Relaxed point defects in Zr3N4 (Pnma)

Each is one defect in a periodic cell, named by the atoms that it adds and removes. Nearby atoms may have rearranged, and its site needn't be the most stable one. Unless it was free, the lattice is the bulk crystal's, which may come from another functional.

One interstitial N atom (N97Zr72, atomic moments summing to 0.7 μB), loosely relaxed in r2SCAN:
169
Lattice="-9.7969 -9.8461 0 9.7969 -9.8461 0 -9.7969 0 10.8171" pbc="T T T"
N -1.36 -15.609 0.194
N -1.363 -12.31 0.205
N -3.872 -10.582 0.222
N -1.388 -9.023 0.186
N 8.393 -9.025 0.197
N -1.401 -5.746 0.195
N -1.404 -2.465 0.202
N 5.907 -10.658 0.3
N -3.888 -7.366 0.3
N 5.909 -7.366 0.296
N -3.888 -4.093 0.304
N -3.889 -13.96 0.353
Zr -6.039 -13.905 1.024
Zr 3.857 -13.946 1.007
Zr -5.902 -10.701 0.983
Zr 3.853 -10.658 1.005
Zr -5.936 -7.391 1.01
Zr 3.848 -7.37 1.009
N -3.974 -12.916 1.227
Zr 0.712 -15.62 1.335
Zr 0.707 -12.307 1.335
Zr -9.104 -9.045 1.347
Zr 0.656 -9.047 1.347
Zr 0.664 -2.471 1.346
Zr 0.659 -5.764 1.35
Zr -2.249 -17.249 1.582
Zr -2.113 -13.977 1.63
Zr -2.318 -10.771 1.601
Zr -2.263 -7.437 1.591
Zr -2.265 -4.129 1.599
Zr -2.264 -0.834 1.592
N -7.211 -12.315 2.296
N 2.592 -12.318 2.319
N -7.205 -9.044 2.322
N 2.571 -9.038 2.316
N -7.203 -5.757 2.324
N 2.556 -5.758 2.315
N -0.041 -17.241 2.44
N -0.027 -13.957 2.441
N -9.853 -10.673 2.435
N -0.051 -10.686 2.433
N -0.061 -7.403 2.442
N -0.055 -4.11 2.446
N -4.901 -10.686 2.946
N -4.959 -17.243 2.966
N 4.85 -10.676 2.959
N -4.941 -7.404 2.968
N -4.945 -4.117 2.964
N -2.32 -18.877 3.079
N -2.32 -15.594 3.081
N -5.061 -14.037 3.065
N -2.321 -9.062 3.076
N -2.319 -5.763 3.084
N -2.321 -2.472 3.081
N -2.216 -12.309 3.223
Zr -7.155 -13.98 3.83
Zr -7.141 -10.681 3.807
Zr 2.634 -10.676 3.805
Zr -7.149 -7.401 3.812
Zr 2.627 -7.408 3.808
Zr -7.158 -4.114 3.808
Zr -4.218 -18.884 4.048
Zr -4.2 -12.347 4.028
Zr -4.22 -2.471 4.047
Zr -4.214 -15.627 4.079
Zr -4.2 -9.046 4.057
Zr -4.215 -5.759 4.053
Zr -1.033 -13.929 4.435
Zr -10.837 -10.675 4.386
Zr -1.041 -10.696 4.383
Zr -10.83 -7.389 4.393
Zr -1.05 -7.402 4.398
Zr -1.045 -4.117 4.397
N -8.793 -13.962 5.121
N 1.019 -13.957 5.11
N -8.776 -10.678 5.087
N 1.014 -10.678 5.098
N -8.776 -7.394 5.104
N 1.004 -7.402 5.102
N -6.324 -15.62 5.229
N -6.296 -12.315 5.206
N -6.293 -9.041 5.204
N 3.495 -9.039 5.2
N -6.293 -5.752 5.21
N -6.296 -2.475 5.201
N -3.494 -17.247 5.605
N -3.485 -13.958 5.616
N -13.282 -10.673 5.592
N -3.501 -10.684 5.612
N -3.487 -7.391 5.609
N -3.485 -4.111 5.606
N -10.796 -12.311 5.698
N -10.796 -9.033 5.701
N -1.013 -9.038 5.714
N -10.799 -5.758 5.72
N -1.007 -5.758 5.71
N -0.983 -12.308 5.765
Zr -8.745 -15.605 6.419
Zr -8.745 -12.314 6.416
Zr 1.056 -12.312 6.419
Zr -8.741 -9.039 6.411
Zr 1.037 -9.038 6.418
Zr -8.741 -5.755 6.424
Zr -5.586 -17.233 6.749
Zr -5.568 -10.679 6.746
Zr -5.575 -4.109 6.747
Zr -5.585 -0.818 6.733
Zr -5.571 -13.956 6.758
Zr -5.573 -7.397 6.753
Zr -2.632 -15.592 7.005
Zr -12.424 -12.314 6.976
Zr -2.639 -12.31 7.003
Zr -12.43 -9.032 6.982
Zr -2.632 -9.039 7.004
Zr -2.631 -5.754 6.997
N -7.478 -17.24 7.732
N -7.468 -13.954 7.731
N -7.471 -10.669 7.725
N -7.469 -7.388 7.727
N -7.467 -4.107 7.727
N -7.478 -0.821 7.721
N -14.639 -9.035 7.823
N -4.845 -9.032 7.847
N -4.822 -2.455 7.807
N -4.847 -15.601 7.851
N -4.851 -12.318 7.853
N -4.843 -5.752 7.853
N -9.746 -15.589 8.368
N -9.741 -12.308 8.369
N -9.738 -9.03 8.368
N 0.043 -9.028 8.374
N -9.731 -5.74 8.382
N -9.749 -2.467 8.39
N -2.579 -13.955 8.499
N -12.39 -13.946 8.523
N -12.373 -10.682 8.481
N -2.584 -10.669 8.498
N -12.367 -7.388 8.482
N -2.593 -7.374 8.507
Zr -7.54 -18.872 9.224
Zr -7.522 -15.587 9.216
Zr -7.524 -12.305 9.212
Zr -7.533 -9.021 9.22
Zr -7.532 -5.743 9.226
Zr -7.571 -2.454 9.205
Zr -10.47 -17.226 9.469
Zr -10.461 -13.946 9.467
Zr -10.473 -10.658 9.473
Zr -0.685 -10.667 9.472
Zr -10.471 -7.389 9.469
Zr -10.481 -4.105 9.473
Zr -13.665 -12.246 9.725
Zr -3.853 -12.301 9.806
Zr -13.657 -8.973 9.767
Zr -3.854 -9.018 9.802
Zr -13.644 -5.727 9.806
Zr -3.861 -5.74 9.783
N -15.724 -12.304 10.423
N -5.904 -15.588 10.513
N -5.905 -12.303 10.512
N -15.712 -9.022 10.508
N -5.906 -9.015 10.512
N -5.905 -5.726 10.518
N -8.391 -17.233 10.619
N -8.38 -13.956 10.61
N -18.206 -10.665 10.613
N -8.388 -10.67 10.614
N -8.393 -7.386 10.614
N -8.377 -4.107 10.641

One interstitial N atom (N97Zr72, charge +2, atomic moments summing to 0.7 μB), loosely relaxed in r2SCAN:
169
Lattice="-9.7969 -9.8461 0 9.7969 -9.8461 0 -9.7969 0 10.8171" pbc="T T T"
N -1.397 -15.566 0.208
N -1.362 -12.33 0.217
N -1.397 -9.049 0.199
N 8.387 -9.017 0.195
N -1.393 -5.758 0.199
N -1.395 -2.468 0.201
N -3.864 -10.709 0.294
N 5.915 -10.67 0.288
N -3.882 -7.407 0.291
N 5.906 -7.365 0.303
N -3.882 -4.116 0.283
N -3.965 -13.922 0.547
Zr -6.322 -13.977 0.868
Zr 3.873 -13.966 1.001
Zr -5.899 -10.747 1.014
Zr 3.87 -10.671 1.002
Zr -5.929 -7.42 1.009
Zr 3.857 -7.383 1.018
Zr 0.743 -15.617 1.33
Zr 0.747 -12.295 1.324
Zr -9.103 -9.032 1.346
Zr 0.698 -9.031 1.343
Zr 0.609 -5.773 1.365
Zr 0.621 -2.447 1.362
Zr -2.248 -17.228 1.597
Zr -2.041 -13.947 1.594
Zr -2.22 -10.674 1.582
Zr 7.521 -10.659 1.602
Zr -2.277 -7.405 1.607
Zr -2.282 -4.11 1.605
N -4.393 -13.246 1.768
N -7.225 -12.341 2.304
N 2.611 -12.315 2.32
N -7.212 -9.036 2.327
N 2.596 -9.017 2.317
N -7.193 -5.755 2.322
N 2.55 -5.742 2.299
N -0.045 -17.225 2.424
N -0.011 -13.957 2.423
N -9.855 -10.66 2.445
N -0.008 -10.677 2.431
N -0.08 -4.109 2.439
N -0.058 -7.41 2.45
N -4.864 -14.061 2.775
N -4.938 -17.243 2.974
N 4.867 -10.672 2.954
N -4.956 -10.645 3.006
N -4.927 -7.39 2.96
N -4.925 -4.112 2.957
N -2.311 -18.867 3.081
N -2.298 -15.579 3.09
N -2.308 -9.042 3.079
N -2.318 -5.754 3.091
N -2.32 -2.464 3.085
N -2.218 -12.285 3.156
Zr -7.182 -13.947 3.848
Zr -7.134 -10.665 3.809
Zr 2.642 -10.664 3.802
Zr -7.142 -7.393 3.816
Zr 2.653 -7.383 3.814
Zr -7.147 -4.107 3.805
Zr -4.219 -2.469 4.049
Zr -4.209 -18.893 4.055
Zr -4.147 -15.68 4.113
Zr -4.134 -12.23 4.067
Zr -4.201 -9.008 4.066
Zr -4.213 -5.746 4.062
Zr -1.032 -13.943 4.421
Zr -10.837 -10.672 4.397
Zr -1.011 -10.679 4.386
Zr -10.818 -7.387 4.389
Zr -1.044 -7.393 4.406
Zr -1.066 -4.113 4.397
N -6.25 -15.553 5.144
N -8.797 -13.958 5.087
N 1.021 -13.953 5.092
N -8.773 -10.68 5.099
N 1.029 -10.667 5.102
N -8.774 -7.392 5.096
N 1.022 -7.379 5.106
N -6.264 -12.351 5.159
N -6.292 -9.03 5.215
N 3.507 -9.024 5.205
N -6.286 -5.748 5.214
N -6.291 -2.465 5.203
N -3.478 -17.226 5.578
N -3.471 -13.951 5.586
N -13.275 -10.674 5.609
N -3.491 -10.707 5.568
N -3.483 -7.39 5.623
N -3.48 -4.108 5.622
N -10.803 -12.314 5.708
N -0.98 -12.306 5.737
N -10.793 -9.027 5.705
N -1.002 -9.033 5.713
N -10.79 -5.751 5.719
N -1.016 -5.748 5.723
Zr -8.769 -15.593 6.426
Zr -8.757 -12.313 6.416
Zr 1.06 -12.314 6.405
Zr -8.732 -9.034 6.413
Zr 1.057 -9.026 6.422
Zr -8.743 -5.746 6.401
Zr -5.544 -13.954 6.727
Zr -5.574 -0.825 6.737
Zr -5.57 -17.25 6.769
Zr -5.568 -10.674 6.757
Zr -5.561 -7.397 6.759
Zr -5.573 -4.116 6.754
Zr -2.605 -15.598 7.025
Zr -12.434 -12.313 6.986
Zr -2.614 -12.314 7.011
Zr -12.412 -9.042 7.005
Zr -2.614 -9.029 7.016
Zr -2.638 -5.757 7.023
N -7.468 -17.233 7.724
N -7.463 -13.961 7.705
N -7.467 -10.683 7.719
N -7.469 -7.408 7.72
N -7.474 -4.111 7.718
N -7.47 -0.813 7.72
N -4.832 -15.597 7.838
N -4.837 -12.318 7.841
N -14.628 -9.026 7.842
N -4.83 -9.045 7.842
N -4.829 -2.456 7.823
N -4.839 -5.752 7.868
N -9.754 -15.594 8.371
N -9.745 -12.319 8.363
N -9.743 -9.04 8.367
N 0.047 -9.024 8.371
N -9.732 -5.748 8.385
N -9.741 -2.473 8.386
N -2.561 -13.957 8.487
N -12.378 -10.69 8.506
N -2.572 -10.672 8.482
N -12.363 -7.395 8.483
N -2.59 -7.378 8.52
N -12.423 -13.946 8.597
Zr -7.507 -15.588 9.205
Zr -7.502 -12.327 9.198
Zr -17.324 -9.033 9.234
Zr -7.529 -9.041 9.226
Zr -7.559 -5.784 9.174
Zr -7.567 -2.437 9.18
Zr -10.468 -17.241 9.469
Zr -10.45 -13.951 9.462
Zr -10.458 -10.671 9.458
Zr -0.677 -10.666 9.474
Zr -10.47 -7.398 9.473
Zr -10.482 -4.105 9.473
Zr -13.661 -12.302 9.752
Zr -3.851 -12.315 9.797
Zr -13.643 -9.05 9.805
Zr -3.845 -9.022 9.804
Zr -13.649 -5.763 9.799
Zr -3.868 -5.739 9.833
N -15.717 -12.325 10.425
N -5.897 -15.617 10.51
N -5.895 -12.318 10.508
N -15.693 -9.077 10.527
N -5.898 -9.022 10.516
N -5.923 -5.768 10.47
N -8.382 -17.241 10.615
N -8.365 -13.961 10.599
N -18.216 -10.668 10.612
N -8.377 -10.681 10.609
N -8.405 -7.404 10.608
N -8.342 -4.112 10.647
